Relaxed point defects in ZrNi2Si2 (I4/mmm)

Each is one defect in a periodic cell, named by the atoms that it adds and removes. Nearby atoms may have rearranged, and its site needn't be the most stable one. Unless it was free, the lattice is the bulk crystal's, which may come from another functional.

One interstitial Mn atom (MnNi26Si26Zr13, net moment 4.1 μB), relaxed in r2SCAN with the lattice free:
66
Lattice="0 0 9.6667 -9.52 -1.8783 -4.8333 1.9062 -9.4023 4.8333" pbc="T T T"
Ni -7.638 -1.887 -2.412
Si -5.772 -1.925 -1.177
Si -9.456 -1.887 -1.09
Zr -7.584 -7.509 -0.005
Zr -7.619 -3.78 0.024
Zr -3.832 -3.773 -0.005
Si -1.899 -2.022 1.128
Si -5.679 -9.37 1.182
Si -5.708 -5.641 1.177
Si -1.911 -5.624 1.178
Si -9.498 -1.887 1.233
Si -5.737 -1.912 1.182
Ni -7.627 -9.425 2.404
Ni -3.824 -9.393 2.428
Ni -5.74 -7.515 2.434
Ni -7.604 -5.668 2.398
Ni -3.811 -5.614 2.398
Ni 0.005 -5.605 2.356
Ni -5.675 -3.767 2.434
Ni -7.591 -1.889 2.428
Ni -3.788 -1.857 2.404
Ni -0.009 -1.873 2.406
Ni -1.938 -7.488 2.452
Ni -1.901 -3.773 2.489
Si 0.007 -7.454 3.593
Si -7.609 -7.536 3.68
Si -3.866 -7.468 3.66
Si -7.55 -3.814 3.66
Si 0.006 -3.761 3.678
Si -3.806 -3.745 3.68
Zr -2.301 -9.398 4.796
Ni 0.005 -9.403 4.846
Zr -5.708 -5.641 4.844
Zr -1.927 -5.627 4.827
Zr -9.114 -1.883 4.796
Zr -5.718 -9.403 4.856
Zr -5.698 -1.878 4.856
Zr -1.906 -1.869 4.883
Si -7.598 -7.515 6.013
Si -3.837 -7.481 6.019
Si 0.004 -7.381 5.961
Si -7.579 -3.8 6.019
Si -3.817 -3.767 6.013
Si 0.016 -3.78 6.011
Ni -5.713 -7.495 7.244
Ni -1.886 -7.53 7.239
Ni -5.702 -3.786 7.244
Ni -1.9 -3.798 7.189
Ni -7.571 -9.384 7.284
Ni -3.778 -9.394 7.255
Mn 0.005 -9.403 7.263
Ni -7.619 -5.642 7.292
Ni -3.797 -5.639 7.292
Ni 0.005 -5.63 7.323
Ni -3.844 -1.898 7.284
Ni 0.042 -1.915 7.285
Si -1.902 -1.949 8.427
Si -5.643 -9.356 8.49
Si -5.708 -5.641 8.511
Si -1.902 -5.642 8.512
Si -1.96 -9.395 8.576
Zr -3.797 -7.501 9.69
Zr 0.011 -7.534 9.716
Zr 0.031 -3.777 9.661
Si -1.917 -9.395 10.899
Ni 0.005 -9.403 12.077
